Relaxed structures from a DFT study of In at the coincidence interface of Cu(111) with Ru(0001)

They can include metastable forms and reference structures, such as a clean host or a free molecule. Learned potentials proposed many of the starting structures, and made any amorphous part.

A periodic cell (Cu90InRu48), relaxed in r2SCAN with the first 25 atoms held:
139
Lattice="8.8487 2.1895 0 -6.3205 6.5684 0 0 0 23.3596" pbc="T T T"
Ru 1.865 1.82 19.224
Ru -0.64 2.51 19.224
Ru 6.286 2.876 19.211
Ru 3.736 3.631 19.201
Ru 1.248 4.398 19.211
Ru -1.245 5.075 19.206
Ru 5.706 5.415 19.201
Ru -3.764 5.81 19.211
Ru 3.176 6.228 19.201
Ru -6.305 6.564 19.224
Ru 0.625 6.946 19.206
Ru -1.931 7.631 19.206
Cu 0.414 1.442 21.442
Cu 3.009 1.428 21.478
Cu 5.542 1.465 21.459
Cu 1.751 3.516 21.503
Cu -0.872 3.696 21.478
Cu 6.797 3.752 21.503
Cu 0.398 5.747 21.459
Cu -4.779 5.815 21.503
Cu -2.171 5.871 21.459
Cu 1.633 7.959 21.478
Cu 4.341 3.645 21.597
Cu -3.459 3.742 21.597
Cu 2.886 5.696 21.597
Cu 1.687 0.739 0.167
Cu -2.119 2.923 0.215
Cu 0.395 2.896 0.167
Cu 2.966 2.904 0.215
Cu 5.528 2.896 0.226
Cu 8.022 2.888 0.166
Cu -3.393 5.145 0.226
Cu -0.876 5.102 0.181
Cu 1.647 5.052 0.227
Cu -2.089 7.305 0.181
Cu 0.426 7.253 0.181
Cu 2.936 7.266 0.215
Cu 4.211 5.094 0.278
Cu -0.847 2.158 2.241
Cu 1.676 2.189 2.242
Cu 6.768 2.159 2.248
Cu 0.397 4.353 2.25
Cu -5.878 6.559 2.241
Cu -3.365 6.583 2.249
Cu -0.839 6.554 2.234
Cu 4.226 2.186 2.256
Cu -2.118 4.367 2.257
Cu 2.942 4.362 2.291
Cu 5.487 4.358 2.289
Cu 1.694 6.541 2.257
Cu 4.219 6.564 2.291
Cu 0.432 1.448 4.309
Cu 5.492 1.448 4.286
Cu 2.942 1.475 4.293
Cu -3.36 3.63 4.341
Cu -0.848 3.607 4.295
Cu 1.674 3.647 4.326
Cu 4.218 3.639 4.34
Cu 6.754 3.613 4.324
Cu -4.606 5.84 4.324
Cu -2.099 5.828 4.287
Cu 0.431 5.822 4.288
Cu 2.964 5.831 4.342
Cu 1.729 8.018 4.292
Cu -0.828 5.039 6.292
Cu -2.139 7.318 6.291
Cu 0.492 7.318 6.29
Cu 1.698 0.736 6.382
Cu -2.097 2.865 6.39
Cu 0.427 2.897 6.384
Cu 2.932 2.937 6.389
Cu 5.48 2.898 6.385
Cu 8.041 2.906 6.383
Cu -3.337 5.088 6.385
Cu 1.698 5.117 6.388
Cu 4.229 5.097 6.41
Cu 3.007 7.303 6.39
Cu 4.147 2.242 8.443
Cu 6.784 2.257 8.444
Cu -2.095 4.262 8.45
Cu -3.422 6.533 8.442
In -0.818 6.559 8.394
Cu -0.809 2.168 8.486
Cu 1.69 2.175 8.483
Cu 0.498 4.315 8.451
Cu 5.47 4.348 8.48
Cu 2.964 4.403 8.481
Cu 4.267 6.542 8.48
Cu -5.87 6.575 8.484
Cu 1.807 6.603 8.451
Cu 2.908 1.313 10.531
Cu 5.36 1.515 10.502
Cu -0.673 3.65 10.545
Cu -2.041 5.682 10.51
Cu 0.569 5.938 10.517
Cu 1.633 8.149 10.54
Cu 0.444 1.449 10.593
Cu -3.309 3.586 10.584
Cu 4.159 3.638 10.579
Cu 1.765 3.657 10.56
Cu 6.711 3.689 10.557
Cu -4.615 5.762 10.556
Cu 3.007 5.892 10.587
Ru 3.399 2.187 12.827
Ru 0.823 2.88 12.816
Ru 7.817 3.243 12.815
Ru -1.72 3.633 12.828
Ru 5.297 3.997 12.832
Ru 2.734 4.687 12.833
Ru 4.609 6.558 12.834
Ru -4.849 6.929 12.816
Ru 2.109 7.231 12.827
Ru 0.178 5.403 12.866
Ru -2.345 6.219 12.869
Ru -0.375 7.994 12.867
Ru 1.893 1.806 14.94
Ru -0.642 2.528 14.94
Ru 6.319 2.899 14.944
Ru 1.263 4.35 14.947
Ru -1.281 5.08 14.938
Ru -3.803 5.814 14.948
Ru 0.636 6.901 14.938
Ru -1.898 7.651 14.936
Ru 2.528 8.729 14.942
Ru 3.79 3.634 14.959
Ru 5.675 5.446 14.96
Ru 3.162 6.173 14.963
Ru 3.363 2.167 17.101
Ru 0.834 2.901 17.1
Ru 7.789 3.257 17.101
Ru -1.689 3.624 17.1
Ru 5.258 3.984 17.118
Ru 2.728 4.73 17.117
Ru 0.2 5.457 17.082
Ru -2.316 6.184 17.084
Ru 4.639 6.547 17.119
Ru -4.846 6.914 17.101
Ru 2.102 7.28 17.101
Ru -0.428 8 17.084

A slab (Cu90InRu48), relaxed in r2SCAN with the first 25 atoms held:
139
Lattice="8.8487 2.1895 0 -6.3205 6.5684 0 0 0 34.05" pbc="T T F"
Ru 1.866 1.82 12.896
Ru -0.639 2.51 12.896
Ru 6.286 2.876 12.884
Ru 3.737 3.631 12.874
Ru 1.248 4.398 12.884
Ru -1.245 5.075 12.879
Ru 5.706 5.415 12.874
Ru -3.764 5.81 12.884
Ru 3.176 6.228 12.874
Ru -6.305 6.564 12.896
Ru 0.625 6.947 12.879
Ru -1.93 7.631 12.879
Cu 0.414 1.442 15.114
Cu 5.542 1.466 15.132
Cu 0.399 5.747 15.132
Cu -2.17 5.871 15.132
Cu 3.009 1.429 15.15
Cu 1.751 3.516 15.176
Cu -0.872 3.696 15.15
Cu 6.798 3.752 15.176
Cu -4.779 5.815 15.176
Cu 1.633 7.959 15.15
Cu 4.342 3.646 15.269
Cu -3.458 3.742 15.269
Cu 2.887 5.697 15.269
Ru 3.356 2.174 6.507
Ru 0.828 2.9 6.507
Ru 7.785 3.263 6.507
Ru -1.699 3.627 6.507
Ru 5.254 3.995 6.51
Ru 2.727 4.726 6.51
Ru 0.198 5.454 6.503
Ru -2.33 6.185 6.504
Ru 4.624 6.549 6.51
Ru -4.856 6.917 6.507
Ru 2.098 7.28 6.507
Ru -0.433 8.009 6.504
Ru 1.885 1.807 8.612
Ru -0.643 2.535 8.611
Ru 6.309 2.902 8.606
Ru 3.78 3.632 8.604
Ru 1.255 4.361 8.605
Ru -1.275 5.088 8.598
Ru 5.677 5.453 8.604
Ru -3.803 5.819 8.605
Ru 3.152 6.186 8.604
Ru 0.624 6.916 8.598
Ru -1.909 7.646 8.598
Ru 2.519 8.74 8.611
Ru 3.361 2.171 10.775
Ru 0.833 2.907 10.78
Ru 7.784 3.262 10.78
Ru -1.691 3.63 10.775
Ru 5.254 3.99 10.788
Ru 2.728 4.734 10.787
Ru 0.201 5.462 10.752
Ru -2.319 6.185 10.752
Ru 4.636 6.55 10.787
Ru -4.848 6.915 10.78
Ru 2.1 7.283 10.775
Ru -0.432 8.005 10.753
Cu 1.681 0.73 17.213
Cu 0.392 2.889 17.213
Cu 8.015 2.883 17.213
Cu -0.878 5.096 17.23
Cu 0.42 7.249 17.228
Cu -2.094 7.296 17.229
Cu -2.122 2.916 17.259
Cu 2.961 2.894 17.257
Cu 5.521 2.888 17.271
Cu 1.643 5.048 17.269
Cu -3.396 5.136 17.272
Cu 4.205 5.087 17.315
Cu 2.929 7.26 17.258
Cu 6.75 2.15 19.31
Cu -0.854 2.154 19.299
Cu 1.67 2.171 19.299
Cu 4.213 2.168 19.315
Cu 0.393 4.345 19.309
Cu 5.474 4.348 19.333
Cu -2.124 4.359 19.316
Cu 2.932 4.35 19.332
Cu -5.899 6.545 19.299
Cu -0.851 6.544 19.304
Cu 1.675 6.532 19.315
Cu -3.377 6.566 19.311
Cu 4.205 6.551 19.334
Cu 0.408 1.426 21.37
Cu 2.936 1.435 21.376
Cu 5.468 1.427 21.375
Cu -3.383 3.616 21.388
Cu -0.861 3.611 21.375
Cu 1.665 3.616 21.38
Cu 4.2 3.617 21.386
Cu 6.732 3.611 21.378
Cu -4.645 5.812 21.379
Cu -2.12 5.81 21.375
Cu 0.406 5.804 21.376
Cu 2.936 5.806 21.387
Cu 1.679 7.993 21.375
Cu 1.67 0.697 23.442
Cu -2.124 2.883 23.445
Cu 0.403 2.883 23.441
Cu 2.932 2.887 23.446
Cu 5.461 2.885 23.443
Cu 7.992 2.885 23.441
Cu -3.386 5.076 23.444
Cu -0.859 5.073 23.438
Cu 1.668 5.074 23.444
Cu 4.197 5.076 23.45
Cu -2.123 7.266 23.44
Cu 0.406 7.265 23.442
Cu 2.936 7.266 23.444
Cu 1.665 2.149 25.498
Cu 4.195 2.149 25.5
Cu -0.869 2.154 25.502
Cu 6.722 2.153 25.495
Cu -2.133 4.334 25.509
Cu 0.4 4.339 25.499
Cu 2.938 4.341 25.504
Cu 5.459 4.347 25.512
Cu -5.918 6.528 25.5
Cu -3.392 6.521 25.501
Cu -0.865 6.525 25.493
Cu 1.671 6.527 25.496
Cu 4.202 6.524 25.512
Cu 0.404 1.419 27.539
Cu 2.924 1.415 27.538
Cu 5.464 1.415 27.536
Cu 1.667 3.6 27.538
Cu 0.397 5.798 27.535
Cu 1.663 7.978 27.537
Cu -0.822 3.608 27.553
Cu 4.176 3.566 27.555
Cu 6.746 3.57 27.553
Cu -4.679 5.827 27.554
Cu -2.109 5.832 27.551
Cu 2.887 5.79 27.553
In -3.391 3.604 28.212

A slab (Cu91InRu48), relaxed in r2SCAN with the first 25 atoms held:
140
Lattice="8.8487 2.1895 0 -6.3205 6.5684 0 0 0 34.05" pbc="T T F"
Ru 1.866 1.82 12.896
Ru -0.639 2.51 12.896
Ru 6.286 2.876 12.884
Ru 3.737 3.631 12.874
Ru 1.248 4.398 12.884
Ru -1.245 5.075 12.879
Ru 5.706 5.415 12.874
Ru -3.764 5.81 12.884
Ru 3.176 6.228 12.874
Ru -6.305 6.564 12.896
Ru 0.625 6.947 12.879
Ru -1.93 7.631 12.879
Cu 0.414 1.442 15.114
Cu 5.542 1.466 15.132
Cu 0.399 5.747 15.132
Cu -2.17 5.871 15.132
Cu 3.009 1.429 15.15
Cu 1.751 3.516 15.176
Cu -0.872 3.696 15.15
Cu 6.798 3.752 15.176
Cu -4.779 5.815 15.176
Cu 1.633 7.959 15.15
Cu 4.342 3.646 15.269
Cu -3.458 3.742 15.269
Cu 2.887 5.697 15.269
In 2.522 8.732 4.162
Ru 3.359 2.172 6.508
Ru 0.828 2.901 6.507
Ru 7.761 3.288 6.495
Ru -1.702 3.627 6.508
Ru 5.255 3.998 6.511
Ru 2.725 4.725 6.511
Ru 0.2 5.452 6.505
Ru -2.328 6.188 6.505
Ru 4.625 6.549 6.51
Ru -4.822 6.927 6.495
Ru 2.087 7.246 6.495
Ru -0.434 8.01 6.504
Ru 1.887 1.807 8.619
Ru -0.645 2.535 8.619
Ru 6.308 2.904 8.612
Ru 3.78 3.632 8.601
Ru 1.255 4.361 8.602
Ru -1.275 5.088 8.596
Ru 5.677 5.453 8.601
Ru -3.801 5.82 8.613
Ru 3.151 6.185 8.612
Ru 0.625 6.914 8.605
Ru -1.909 7.647 8.595
Ru 2.519 8.74 8.612
Ru 3.363 2.172 10.778
Ru 0.833 2.907 10.779
Ru 7.787 3.26 10.778
Ru -1.692 3.631 10.778
Ru 5.253 3.99 10.79
Ru 2.728 4.733 10.79
Ru 0.2 5.461 10.755
Ru -2.317 6.185 10.755
Ru 4.636 6.549 10.786
Ru -4.851 6.915 10.777
Ru 2.101 7.286 10.773
Ru -0.433 8.005 10.751
Cu 1.681 0.729 17.213
Cu 0.393 2.889 17.214
Cu 8.015 2.883 17.213
Cu -0.877 5.095 17.229
Cu 0.42 7.249 17.23
Cu -2.093 7.296 17.228
Cu -2.122 2.916 17.258
Cu 2.962 2.894 17.258
Cu 5.521 2.888 17.271
Cu 1.644 5.047 17.269
Cu -3.395 5.136 17.272
Cu 4.206 5.087 17.315
Cu 2.929 7.26 17.258
Cu 6.75 2.15 19.311
Cu -0.855 2.154 19.3
Cu 1.67 2.17 19.3
Cu 4.213 2.168 19.316
Cu 0.392 4.344 19.31
Cu 2.933 4.349 19.332
Cu 5.475 4.348 19.333
Cu -2.125 4.358 19.316
Cu -5.899 6.544 19.299
Cu -0.852 6.542 19.304
Cu 1.676 6.532 19.315
Cu 4.205 6.55 19.334
Cu -3.378 6.564 19.311
Cu 0.408 1.427 21.37
Cu 2.935 1.434 21.376
Cu 5.468 1.427 21.376
Cu -3.383 3.617 21.388
Cu -0.861 3.612 21.375
Cu 1.666 3.616 21.379
Cu 4.201 3.617 21.387
Cu 6.732 3.611 21.38
Cu -4.645 5.812 21.38
Cu -2.121 5.809 21.376
Cu 0.406 5.804 21.376
Cu 2.937 5.806 21.387
Cu 1.679 7.993 21.376
Cu 1.669 0.698 23.441
Cu -2.123 2.884 23.445
Cu 0.404 2.884 23.441
Cu 2.932 2.887 23.445
Cu 5.463 2.884 23.444
Cu 7.992 2.884 23.441
Cu -3.387 5.076 23.445
Cu -0.86 5.074 23.44
Cu 1.668 5.075 23.444
Cu 4.198 5.075 23.449
Cu -2.123 7.266 23.44
Cu 0.406 7.264 23.44
Cu 2.935 7.265 23.445
Cu -0.862 2.147 25.501
Cu 1.666 2.148 25.5
Cu 4.195 2.148 25.5
Cu 6.724 2.148 25.5
Cu -2.126 4.337 25.501
Cu 0.402 4.337 25.5
Cu 2.93 4.338 25.503
Cu 5.459 4.337 25.503
Cu -5.917 6.527 25.501
Cu -3.39 6.528 25.5
Cu -0.861 6.527 25.498
Cu 1.667 6.527 25.5
Cu 4.196 6.527 25.503
Cu 0.402 1.415 27.543
Cu 2.931 1.415 27.542
Cu 5.459 1.415 27.542
Cu -3.389 3.604 27.545
Cu -0.862 3.604 27.543
Cu 1.666 3.605 27.544
Cu 4.195 3.604 27.545
Cu 6.723 3.604 27.544
Cu -4.653 5.794 27.543
Cu -2.125 5.794 27.542
Cu 0.402 5.794 27.542
Cu 2.931 5.794 27.544
Cu 1.667 7.983 27.543

A slab (Cu91InRu48), relaxed in r2SCAN with the first 25 atoms held:
140
Lattice="8.8487 2.1895 0 -6.3205 6.5684 0 0 0 34.05" pbc="T T F"
Ru 1.866 1.82 12.896
Ru -0.639 2.51 12.896
Ru 6.286 2.876 12.884
Ru 3.737 3.631 12.874
Ru 1.248 4.398 12.884
Ru -1.245 5.075 12.879
Ru 5.706 5.415 12.874
Ru -3.764 5.81 12.884
Ru 3.176 6.228 12.874
Ru -6.305 6.564 12.896
Ru 0.625 6.947 12.879
Ru -1.93 7.631 12.879
Cu 0.414 1.442 15.114
Cu 5.542 1.466 15.132
Cu 0.399 5.747 15.132
Cu -2.17 5.871 15.132
Cu 3.009 1.429 15.15
Cu 1.751 3.516 15.176
Cu -0.872 3.696 15.15
Cu 6.798 3.752 15.176
Cu -4.779 5.815 15.176
Cu 1.633 7.959 15.15
Cu 4.342 3.646 15.269
Cu -3.458 3.742 15.269
Cu 2.887 5.697 15.269
In 0.417 1.441 4.133
Ru 3.357 2.174 6.505
Ru 0.834 2.922 6.492
Ru 7.763 3.258 6.493
Ru -1.699 3.628 6.506
Ru 5.252 3.995 6.512
Ru 2.728 4.728 6.512
Ru 0.198 5.456 6.506
Ru -2.329 6.184 6.507
Ru 4.625 6.548 6.512
Ru -4.841 6.9 6.493
Ru 2.098 7.28 6.506
Ru -0.435 8.009 6.506
Ru 1.885 1.808 8.623
Ru -0.644 2.535 8.623
Ru 6.312 2.903 8.61
Ru 3.781 3.633 8.603
Ru 1.253 4.357 8.609
Ru -1.275 5.088 8.597
Ru 5.676 5.453 8.602
Ru -3.806 5.822 8.61
Ru 3.151 6.185 8.602
Ru 0.624 6.916 8.596
Ru -1.909 7.647 8.597
Ru 2.519 8.74 8.623
Ru 3.361 2.171 10.777
Ru 0.832 2.905 10.777
Ru 7.786 3.262 10.777
Ru -1.692 3.63 10.777
Ru 5.253 3.99 10.788
Ru 2.729 4.734 10.787
Ru 0.201 5.462 10.753
Ru -2.318 6.185 10.752
Ru 4.636 6.549 10.787
Ru -4.849 6.916 10.777
Ru 2.099 7.282 10.777
Ru -0.433 8.005 10.753
Cu 1.682 0.729 17.213
Cu 0.393 2.889 17.214
Cu 8.016 2.883 17.213
Cu -0.877 5.096 17.229
Cu 0.42 7.249 17.229
Cu -2.094 7.296 17.229
Cu -2.122 2.916 17.258
Cu 2.962 2.894 17.258
Cu 5.521 2.888 17.27
Cu 1.644 5.047 17.27
Cu -3.395 5.136 17.271
Cu 4.206 5.087 17.315
Cu 2.929 7.26 17.258
Cu 6.75 2.15 19.31
Cu -0.855 2.154 19.3
Cu 1.67 2.17 19.299
Cu 4.213 2.168 19.316
Cu 0.392 4.344 19.31
Cu 2.933 4.35 19.333
Cu 5.475 4.348 19.333
Cu -2.125 4.358 19.316
Cu -5.899 6.544 19.3
Cu -0.852 6.542 19.304
Cu 1.676 6.532 19.315
Cu 4.205 6.55 19.333
Cu -3.378 6.564 19.311
Cu 0.409 1.427 21.37
Cu 2.936 1.434 21.376
Cu 5.468 1.427 21.376
Cu -3.384 3.617 21.388
Cu -0.861 3.612 21.375
Cu 1.666 3.616 21.379
Cu 4.201 3.617 21.388
Cu 6.732 3.611 21.379
Cu -4.645 5.812 21.38
Cu -2.12 5.809 21.376
Cu 0.406 5.804 21.375
Cu 2.937 5.806 21.388
Cu 1.679 7.993 21.376
Cu 1.67 0.698 23.441
Cu -2.123 2.883 23.445
Cu 0.404 2.884 23.441
Cu 2.932 2.887 23.445
Cu 5.463 2.885 23.444
Cu 7.992 2.884 23.441
Cu -3.386 5.076 23.444
Cu -0.86 5.074 23.44
Cu 1.668 5.075 23.444
Cu 4.198 5.075 23.45
Cu -2.123 7.266 23.44
Cu 0.407 7.264 23.44
Cu 2.935 7.265 23.445
Cu -0.861 2.147 25.501
Cu 1.666 2.148 25.5
Cu 4.195 2.148 25.5
Cu 6.724 2.148 25.5
Cu -2.125 4.337 25.501
Cu 0.402 4.337 25.5
Cu 2.93 4.338 25.503
Cu 5.459 4.337 25.503
Cu -5.917 6.527 25.501
Cu -3.389 6.528 25.5
Cu -0.861 6.527 25.498
Cu 1.667 6.527 25.5
Cu 4.196 6.527 25.503
Cu 0.403 1.415 27.543
Cu 2.931 1.415 27.542
Cu 5.459 1.415 27.542
Cu -3.389 3.604 27.545
Cu -0.861 3.604 27.543
Cu 1.666 3.605 27.544
Cu 4.195 3.604 27.544
Cu 6.724 3.604 27.544
Cu -4.653 5.794 27.544
Cu -2.125 5.794 27.542
Cu 0.403 5.794 27.542
Cu 2.931 5.794 27.544
Cu 1.667 7.984 27.543
